Relaxed structures: Pnma NdBO3(100) on P3221 SiO2(10-10)

2 cells of NdBO3(100) on 3 of SiO2(10-10), with [010] along [1-210]; the film is strained by +0.0% and −3.3% in the plane and +1.9% along its normal. The learned potential PET-MAD placed the film on the substrate, for up to three pairs of terminations. DFT then relaxed up to 6 Å on each side of the interface, with the rest of the substrate held and the rest of the film rigid, and the same atoms of each slab alone.

The interface (28 B, 28 Nd, 174 O and 45 Si atoms), relaxed in r2SCAN+rVV10:
275
Lattice="4.874 0 0 0 16.1483 0 0 0 56" pbc="T T F"
O 4.473 4.505 6.715
O 4.473 9.888 6.715
O 4.473 15.271 6.715
Si 4.843 3.753 7.967
Si 4.843 9.136 7.967
Si 4.843 14.519 7.967
O 4.135 2.419 8.509
O 4.135 7.802 8.509
O 4.135 13.184 8.509
O 1.075 4.196 9.063
O 1.075 9.578 9.063
O 1.075 14.961 9.063
O 2.128 1.178 9.653
O 2.128 6.56 9.653
O 2.128 11.943 9.653
Si 3.595 1.794 9.898
Si 3.595 7.177 9.898
Si 3.595 12.559 9.898
Si 1.16 5.38 10.174
Si 1.16 10.763 10.174
Si 1.16 16.146 10.174
O 4.555 0.599 10.405
O 4.555 5.982 10.405
O 4.555 11.364 10.405
O 3.562 2.972 11.001
O 3.562 8.355 11.001
O 3.562 13.738 11.001
O 1.696 4.76 11.558
O 1.696 10.143 11.558
O 1.696 15.526 11.558
Si 2.619 3.579 12.161
Si 2.619 8.961 12.161
Si 2.619 14.344 12.161
O 1.676 2.396 12.725
O 1.676 7.778 12.725
O 1.676 13.161 12.725
O 3.544 4.193 13.326
O 3.544 9.575 13.326
O 3.544 14.958 13.326
O 4.529 1.19 13.894
O 4.529 6.573 13.894
O 4.529 11.956 13.894
Si 1.132 1.794 14.12
Si 1.132 7.177 14.12
Si 1.132 12.56 14.12
Si 3.569 0 14.42
Si 3.569 5.383 14.42
Si 3.569 10.765 14.42
O 2.092 0.604 14.646
O 2.092 5.987 14.646
O 2.092 11.37 14.646
O 1.107 2.984 15.214
O 1.107 8.367 15.214
O 1.107 13.75 15.214
O 4.112 4.779 15.812
O 4.112 10.161 15.812
O 4.112 15.544 15.812
Si 0.173 3.588 16.381
Si 0.173 8.971 16.381
Si 0.173 14.354 16.381
O 4.112 2.398 16.949
O 4.112 7.781 16.949
O 4.112 13.164 16.949
O 1.107 4.193 17.547
O 1.107 9.575 17.547
O 1.107 14.958 17.547
O 2.092 1.19 18.115
O 2.092 6.573 18.115
O 2.092 11.956 18.115
Si 3.569 1.794 18.341
Si 3.569 7.177 18.341
Si 3.569 12.56 18.341
Si 1.132 0 18.641
Si 1.132 5.383 18.641
Si 1.132 10.765 18.641
O 4.529 0.604 18.867
O 4.529 5.987 18.867
O 4.529 11.37 18.867
O 3.544 2.984 19.435
O 3.544 8.367 19.435
O 3.544 13.75 19.435
O 1.675 4.779 20.033
O 1.675 10.161 20.033
O 1.675 15.544 20.033
Si 2.61 3.588 20.602
Si 2.61 8.971 20.602
Si 2.61 14.354 20.602
O 1.675 2.398 21.17
O 1.675 7.781 21.17
O 1.675 13.164 21.17
O 3.544 4.193 21.768
O 3.544 9.575 21.768
O 3.544 14.958 21.768
O 4.529 1.19 22.336
O 4.529 6.573 22.336
O 4.529 11.956 22.336
Si 1.132 1.794 22.562
Si 1.132 7.177 22.562
Si 1.132 12.56 22.562
Si 3.564 10.787 22.826
Si 3.564 5.388 22.851
Si 3.602 16.107 22.909
O 2.134 0.625 23.096
O 2.086 5.986 23.087
O 2.076 11.339 23.061
O 1.106 8.373 23.623
O 1.174 13.696 23.691
O 1.038 2.939 23.75
O 4.099 4.819 24.25
O 4.235 10.317 24.196
O 4.145 15.368 24.262
Si 0.272 9.135 24.754
Si 0.139 3.657 24.906
Si 0.434 14.417 24.927
O 4.043 8.144 25.394
O 4.05 2.615 25.65
O 1.523 15.372 25.64
O 1.412 9.718 25.724
O 0.02 13.246 26.012
O 0.982 4.44 26.073
O 1.826 6.877 26.328
Si 3.243 7.571 26.653
O 3.537 11.137 26.682
Si 1.316 0.101 26.982
O 4.64 0.511 27.014
Si 0.856 5.753 26.989
Si 2.233 10.258 26.991
O 2.224 1.426 27.066
Si 3.79 1.892 27.092
O 4.231 6.406 27.192
Si 4.657 12.189 27.245
O 2.874 8.849 27.686
O 1.13 11.211 27.752
O 1.687 15.263 28.229
O 4.121 2.767 28.38
O 1.229 5.482 28.567
O 4.256 12.801 28.641
B 0.793 14.875 29.254
B 0.434 6.403 29.371
O 0.805 7.672 29.563
O 4.692 15.709 29.595
O 4.226 5.843 29.967
O 1.379 14.006 30.137
Nd 0.145 3.615 30.269
Nd 0.523 11.909 30.442
Nd 3.008 7.814 30.498
Nd 2.794 15.869 30.656
O 1.537 1.741 31.249
O 2.656 3.845 31.172
O 4.106 9.819 31.265
O 2.997 11.918 31.288
B 2.672 2.497 31.368
O 1.767 9.891 31.357
B 2.955 10.556 31.352
O 3.864 1.851 31.545
O 1.647 6.897 32.226
B 0.418 6.283 32.315
B 0.467 14.38 32.416
O 4.134 15.023 32.377
O 0.33 4.929 32.471
O 4.193 7.087 32.497
O 0.492 13.011 32.563
O 1.585 15.133 32.639
Nd 0.392 1.046 33.349
Nd 2.864 5.062 33.343
Nd 0.478 9.092 33.294
Nd 2.887 13.128 33.406
O 2.871 0.932 34.23
O 1.684 2.978 34.231
O 2.872 8.969 34.17
B 2.861 2.296 34.321
O 4.023 2.994 34.345
B 2.898 10.332 34.303
O 1.742 11.043 34.318
O 4.085 11 34.262
O 1.621 5.811 35.299
O 4.137 5.811 35.299
B 0.442 6.49 35.273
O 1.621 13.886 35.299
O 4.137 13.885 35.299
B 0.442 14.564 35.273
O 0.442 7.841 35.384
O 0.442 15.915 35.384
Nd 0.442 3.719 36.215
Nd 0.442 11.793 36.215
Nd 2.878 7.755 36.284
Nd 2.878 15.829 36.284
O 2.878 3.803 37.116
O 2.878 11.877 37.116
O 1.701 1.773 37.2
O 4.058 1.775 37.196
B 2.879 2.453 37.224
O 1.701 9.847 37.2
O 4.058 9.849 37.196
B 2.879 10.527 37.224
B 0.441 6.323 38.177
O 1.62 7.001 38.205
O 4.137 7.003 38.206
B 0.441 14.397 38.177
O 1.62 15.075 38.205
O 4.137 15.077 38.206
O 0.44 4.972 38.28
O 0.44 13.046 38.28
Nd 0.44 1.019 39.119
Nd 0.44 9.093 39.119
Nd 2.879 5.056 39.184
Nd 2.879 13.13 39.184
O 2.876 0.935 40.023
O 2.876 9.009 40.023
B 2.877 2.286 40.128
O 1.699 2.966 40.096
O 4.057 2.962 40.102
B 2.877 10.36 40.128
O 1.699 11.04 40.096
O 4.057 11.037 40.102
O 1.621 5.811 41.105
O 4.137 5.811 41.104
B 0.442 6.49 41.079
O 1.621 13.886 41.105
O 4.137 13.885 41.104
B 0.442 14.564 41.079
O 0.442 7.841 41.189
O 0.442 15.915 41.189
Nd 0.442 3.719 42.02
Nd 0.442 11.793 42.02
Nd 2.878 7.755 42.089
Nd 2.878 15.829 42.089
O 2.878 3.803 42.922
O 2.878 11.877 42.922
O 1.701 1.773 43.005
O 4.058 1.775 43.002
B 2.879 2.453 43.03
O 1.701 9.847 43.005
O 4.058 9.849 43.002
B 2.879 10.527 43.03
B 0.44 6.3 44.066
O 1.609 6.997 44.083
O 4.146 6.999 44.086
B 0.44 14.374 44.066
O 1.609 15.071 44.083
O 4.146 15.073 44.086
O 0.44 4.939 44.185
O 0.44 13.013 44.185
Nd 0.44 1.022 44.995
Nd 0.44 9.096 44.995
Nd 2.878 5.039 45.138
Nd 2.878 13.113 45.138
O 2.878 0.897 45.94
O 2.878 8.971 45.94
O 1.704 2.952 46.049
O 4.051 2.954 46.042
O 1.704 11.026 46.049
O 4.051 11.028 46.042
B 2.878 2.273 46.083
B 2.878 10.347 46.083
O 1.612 5.764 47.135
O 4.137 5.769 47.135
B 0.439 6.44 47.069
O 0.442 7.818 47.1
O 1.612 13.838 47.135
O 4.137 13.844 47.135
B 0.439 14.514 47.069
O 0.442 15.892 47.1
Nd 2.87 7.833 47.974
Nd 2.87 15.907 47.974
Nd 0.438 3.563 48.115
Nd 0.438 11.637 48.115
O 1.713 1.662 48.91
O 4.038 1.657 48.859
O 1.713 9.736 48.91
O 4.038 9.731 48.859
B 2.878 2.38 49.021
O 2.885 3.745 48.987
B 2.878 10.454 49.021
O 2.885 11.819 48.987

The strained slab of Pnma NdBO3(100) alone (28 B, 28 Nd and 84 O atoms), relaxed in r2SCAN+rVV10:
140
Lattice="4.874 0 0 0 16.1483 0 0 0 33.6" pbc="T T F"
B 0.542 6.345 7.16
O 0.546 7.705 7.175
B 0.542 14.42 7.16
O 0.546 15.78 7.175
O 1.702 5.62 7.3
O 4.254 5.624 7.287
O 1.701 13.694 7.303
O 4.253 13.699 7.285
Nd 2.979 7.499 8.04
Nd 2.978 15.573 8.04
Nd 0.539 3.765 8.217
Nd 0.538 11.839 8.217
O 1.798 1.671 8.946
O 4.152 1.664 8.946
O 1.796 9.747 8.947
O 4.151 9.737 8.945
B 2.977 2.335 9.012
O 2.981 3.715 9.007
B 2.976 10.409 9.011
O 2.981 11.789 9.007
B 0.541 6.266 10.035
B 0.541 14.34 10.035
O 1.717 6.941 10.059
O 4.238 6.938 10.056
O 1.717 15.015 10.06
O 4.238 15.012 10.056
O 0.542 4.892 10.198
O 0.542 12.967 10.198
Nd 0.54 0.949 10.9
Nd 0.54 9.023 10.9
Nd 2.978 4.993 11.055
Nd 2.978 13.067 11.055
O 2.978 0.849 11.835
O 2.978 8.923 11.835
B 2.978 2.211 11.946
O 1.805 2.905 11.925
O 4.15 2.906 11.925
B 2.978 10.285 11.946
O 1.805 10.98 11.925
O 4.15 10.98 11.924
O 1.72 5.753 12.947
O 4.236 5.753 12.947
B 0.541 6.432 12.921
O 1.72 13.828 12.947
O 4.236 13.827 12.947
B 0.541 14.506 12.921
O 0.54 7.783 13.032
O 0.54 15.857 13.032
Nd 0.541 3.661 13.863
Nd 2.977 7.697 13.932
Nd 0.541 11.735 13.863
Nd 2.977 15.771 13.932
O 1.8 1.715 14.848
O 4.157 1.717 14.844
O 2.977 3.745 14.764
O 1.8 9.789 14.848
O 4.157 9.791 14.844
O 2.977 11.819 14.764
B 2.978 2.395 14.873
B 2.978 10.469 14.873
B 0.54 6.265 15.825
B 0.54 14.339 15.825
O 0.539 4.914 15.928
O 1.719 6.943 15.854
O 4.236 6.945 15.855
O 0.539 12.988 15.928
O 1.719 15.017 15.854
O 4.236 15.019 15.855
Nd 0.539 0.961 16.767
Nd 2.978 4.998 16.832
Nd 0.539 9.035 16.767
Nd 2.978 13.073 16.832
O 2.975 0.877 17.671
O 1.798 2.908 17.744
O 2.975 8.951 17.671
O 1.798 10.982 17.744
B 2.976 2.228 17.777
O 4.156 2.905 17.75
B 2.976 10.302 17.777
O 4.156 10.979 17.75
B 0.541 6.432 18.727
B 0.541 14.506 18.727
O 1.72 5.753 18.753
O 4.236 5.753 18.753
O 0.54 7.783 18.838
O 1.72 13.828 18.753
O 4.236 13.827 18.753
O 0.54 15.857 18.838
Nd 0.541 3.661 19.669
Nd 2.977 7.697 19.738
Nd 0.541 11.735 19.669
Nd 2.977 15.771 19.738
O 2.977 3.745 20.57
O 2.977 11.819 20.57
O 1.8 1.715 20.654
O 4.157 1.717 20.65
B 2.978 2.395 20.678
O 1.8 9.789 20.654
O 4.157 9.791 20.65
B 2.978 10.469 20.678
B 0.539 6.242 21.715
O 1.708 6.939 21.731
O 4.245 6.941 21.734
B 0.539 14.316 21.715
O 1.708 15.014 21.731
O 4.245 15.015 21.734
O 0.538 4.881 21.833
O 0.538 12.955 21.833
Nd 0.539 0.964 22.643
Nd 0.539 9.038 22.643
Nd 2.977 4.981 22.786
Nd 2.977 13.056 22.786
O 2.977 0.839 23.588
O 2.977 8.913 23.588
B 2.977 2.215 23.732
O 1.803 2.894 23.698
O 4.149 2.896 23.69
B 2.977 10.289 23.732
O 1.803 10.968 23.698
O 4.149 10.97 23.69
B 0.538 6.382 24.718
O 0.541 7.76 24.748
B 0.538 14.456 24.718
O 0.541 15.834 24.748
O 1.711 5.706 24.783
O 4.236 5.712 24.784
O 1.711 13.78 24.783
O 4.236 13.786 24.784
Nd 2.969 7.775 25.623
Nd 2.969 15.849 25.623
Nd 0.537 3.505 25.764
Nd 0.537 11.579 25.764
O 4.137 1.599 26.508
O 4.137 9.673 26.508
O 1.812 1.604 26.558
O 2.983 3.687 26.636
O 1.812 9.678 26.558
O 2.983 11.761 26.636
B 2.977 2.322 26.669
B 2.977 10.396 26.669

The interface (28 B, 28 Nd, 174 O and 45 Si atoms), relaxed in r2SCAN+rVV10:
275
Lattice="4.874 0 0 0 16.1483 0 0 0 56" pbc="T T F"
O 0.984 3.945 7.255
O 0.984 9.328 7.255
O 0.984 14.711 7.255
O 2.753 0.761 7.493
O 2.753 6.143 7.493
O 2.753 11.526 7.493
Si 1.468 5.165 8.044
Si 1.468 10.547 8.044
Si 1.468 15.93 8.044
Si 3.839 1.584 8.262
Si 3.839 6.967 8.262
Si 3.839 12.349 8.262
O 0.406 1.032 8.35
O 0.406 6.415 8.35
O 0.406 11.797 8.35
O 3.558 2.802 9.206
O 3.558 8.185 9.206
O 3.558 13.568 9.206
O 1.97 4.863 9.608
O 1.97 10.246 9.608
O 1.97 15.629 9.608
Si 2.636 3.586 10.303
Si 2.636 8.969 10.303
Si 2.636 14.352 10.303
O 1.626 2.469 10.878
O 1.626 7.852 10.878
O 1.626 13.235 10.878
O 3.572 4.16 11.49
O 3.572 9.543 11.49
O 3.572 14.926 11.49
O 4.532 1.18 12.013
O 4.532 6.563 12.013
O 4.532 11.946 12.013
Si 1.129 1.802 12.258
Si 1.129 7.185 12.258
Si 1.129 12.568 12.258
Si 3.569 0 12.559
Si 3.569 5.383 12.559
Si 3.569 10.765 12.559
O 2.092 0.604 12.785
O 2.092 5.987 12.785
O 2.092 11.37 12.785
O 1.107 2.984 13.353
O 1.107 8.367 13.353
O 1.107 13.75 13.353
O 4.112 4.779 13.951
O 4.112 10.161 13.951
O 4.112 15.544 13.951
Si 0.173 3.588 14.519
Si 0.173 8.971 14.519
Si 0.173 14.354 14.519
O 4.112 2.398 15.088
O 4.112 7.781 15.088
O 4.112 13.164 15.088
O 1.107 4.193 15.685
O 1.107 9.575 15.685
O 1.107 14.958 15.685
O 2.092 1.19 16.254
O 2.092 6.573 16.254
O 2.092 11.956 16.254
Si 3.569 1.794 16.48
Si 3.569 7.177 16.48
Si 3.569 12.56 16.48
Si 1.132 0 16.78
Si 1.132 5.383 16.78
Si 1.132 10.765 16.78
O 4.529 0.604 17.006
O 4.529 5.987 17.006
O 4.529 11.37 17.006
O 3.544 2.984 17.574
O 3.544 8.367 17.574
O 3.544 13.75 17.574
O 1.675 4.779 18.172
O 1.675 10.161 18.172
O 1.675 15.544 18.172
Si 2.61 3.588 18.74
Si 2.61 8.971 18.74
Si 2.61 14.354 18.74
O 1.675 2.398 19.308
O 1.675 7.781 19.308
O 1.675 13.164 19.308
O 3.544 4.193 19.906
O 3.544 9.575 19.906
O 3.544 14.958 19.906
O 4.529 1.19 20.475
O 4.529 6.573 20.475
O 4.529 11.956 20.475
Si 1.132 1.794 20.701
Si 1.132 7.177 20.701
Si 1.132 12.56 20.701
Si 3.569 0 21.001
Si 3.569 5.383 21.001
Si 3.569 10.765 21.001
O 2.092 0.604 21.227
O 2.092 5.987 21.227
O 2.092 11.37 21.227
O 1.107 2.984 21.795
O 1.107 8.367 21.795
O 1.107 13.75 21.795
O 4.144 4.816 22.388
O 4.066 10.132 22.399
O 4.068 15.486 22.388
Si 0.159 8.954 22.945
Si 0.214 3.643 22.979
Si 0.225 14.392 22.979
O 4.097 2.498 23.545
O 4.199 7.697 23.514
O 4.288 13.16 23.707
O 1.231 15.119 23.993
O 1.161 4.291 24.117
O 1.058 9.662 24.094
O 2.023 12.072 24.574
O 2.037 1.387 24.804
Si 3.576 1.879 24.944
O 2.293 6.551 24.905
Si 3.757 7.194 24.992
Si 3.484 12.663 25.002
Si 1.11 0.1 25.16
Si 1.15 10.847 25.168
O 4.449 0.568 25.276
Si 1.298 5.344 25.35
O 4.748 6.08 25.606
O 4.384 11.229 25.574
O 3.805 8.56 25.862
O 3.808 2.994 26.088
O 3.397 13.774 26.115
O 1.955 10.318 26.451
O 1.5 15.564 26.534
O 1.812 4.578 26.667
Si 3.514 9.921 26.654
Si 2.215 14.274 27.201
Si 3.001 3.649 27.346
O 1.337 13.034 27.59
O 4.102 9.985 28.073
O 3.995 4.691 28.176
O 2.44 2.607 28.393
O 3.022 15.018 28.424
B 3.807 6.017 28.682
O 2.606 6.596 28.752
B 4.013 14.205 29.067
O 4.869 6.572 29.31
O 3.758 12.918 29.323
O 0.201 14.912 29.494
Nd 3.761 0.834 29.91
Nd 1.375 4.815 29.917
Nd 1.299 12.716 29.947
Nd 3.82 8.67 29.962
O 0.17 2.765 30.669
O 1.411 8.617 30.742
O 1.369 0.725 30.759
B 1.35 2.082 30.869
B 1.394 9.987 30.883
O 0.211 10.656 30.888
O 2.554 10.684 30.871
O 2.501 2.756 31.085
O 2.687 5.542 31.707
B 3.878 6.186 31.833
O 2.571 13.629 31.81
B 3.768 14.284 31.836
O 0.15 5.451 31.936
O 3.766 15.668 31.906
O 0.037 13.566 32.022
O 3.885 7.536 32.063
Nd 3.848 3.423 32.841
Nd 3.807 11.508 32.785
Nd 1.349 15.517 32.814
Nd 1.404 7.452 32.884
O 0.219 1.492 33.713
O 1.414 3.534 33.724
O 1.397 11.595 33.692
O 2.563 1.463 33.809
B 1.405 2.165 33.797
O 0.206 9.548 33.763
O 2.546 9.524 33.771
B 1.382 10.233 33.794
B 3.827 6.037 34.757
O 0.132 6.716 34.783
O 2.648 6.717 34.782
B 3.827 14.112 34.757
O 0.132 14.79 34.783
O 2.648 14.791 34.782
O 3.827 4.687 34.867
O 3.827 12.761 34.867
Nd 3.828 0.735 35.698
Nd 3.828 8.809 35.698
Nd 1.389 4.772 35.767
Nd 1.389 12.847 35.767
O 1.389 0.65 36.6
O 1.389 8.724 36.6
B 1.39 2.001 36.708
O 0.212 2.681 36.683
O 2.57 2.678 36.68
B 1.39 10.075 36.708
O 0.212 10.755 36.683
O 2.57 10.752 36.68
O 0.131 5.527 37.689
O 2.648 5.525 37.69
B 3.826 6.205 37.66
O 0.131 13.601 37.689
O 2.648 13.599 37.69
B 3.826 14.279 37.66
O 3.825 7.556 37.763
O 3.825 15.63 37.763
Nd 3.825 3.434 38.603
Nd 3.825 11.509 38.603
Nd 1.39 7.471 38.667
Nd 1.39 15.545 38.667
O 1.387 3.518 39.507
O 1.387 11.593 39.507
O 0.21 1.487 39.58
O 2.568 1.491 39.586
B 1.389 2.168 39.612
O 0.21 9.562 39.58
O 2.568 9.565 39.586
B 1.389 10.242 39.612
B 3.827 6.037 40.562
O 0.132 6.716 40.588
O 2.648 6.717 40.588
B 3.827 14.112 40.562
O 0.132 14.79 40.588
O 2.648 14.791 40.588
O 3.827 4.687 40.673
O 3.827 12.761 40.673
Nd 3.828 0.735 41.504
Nd 3.828 8.809 41.504
Nd 1.389 4.772 41.573
Nd 1.389 12.847 41.573
O 1.389 0.65 42.405
O 1.389 8.724 42.405
B 1.39 2.001 42.514
O 0.212 2.681 42.489
O 2.57 2.678 42.485
B 1.39 10.075 42.514
O 0.212 10.755 42.489
O 2.57 10.752 42.485
B 3.825 6.228 43.55
B 3.825 14.302 43.55
O 0.12 5.53 43.566
O 2.657 5.529 43.569
O 0.12 13.604 43.566
O 2.657 13.603 43.569
O 3.825 7.589 43.668
O 3.825 15.663 43.668
Nd 3.825 3.432 44.478
Nd 3.825 11.506 44.478
Nd 1.389 7.488 44.621
Nd 1.389 15.562 44.621
O 1.389 3.556 45.423
O 1.389 11.631 45.423
O 0.215 1.501 45.533
O 2.562 1.5 45.525
O 0.215 9.575 45.533
O 2.562 9.574 45.525
B 1.389 2.181 45.567
B 1.389 10.255 45.567
O 3.828 4.71 46.583
B 3.824 6.087 46.553
O 0.123 6.764 46.618
O 2.648 6.758 46.619
O 3.828 12.784 46.583
B 3.824 14.161 46.553
O 0.123 14.838 46.618
O 2.648 14.832 46.619
Nd 1.381 4.695 47.458
Nd 1.381 12.769 47.458
Nd 3.824 0.891 47.599
Nd 3.824 8.965 47.599
O 2.549 2.797 48.343
O 2.549 10.871 48.343
O 0.224 2.792 48.394
O 0.224 10.866 48.394
O 1.396 0.709 48.471
B 1.389 2.074 48.504
O 1.396 8.783 48.471
B 1.389 10.148 48.504
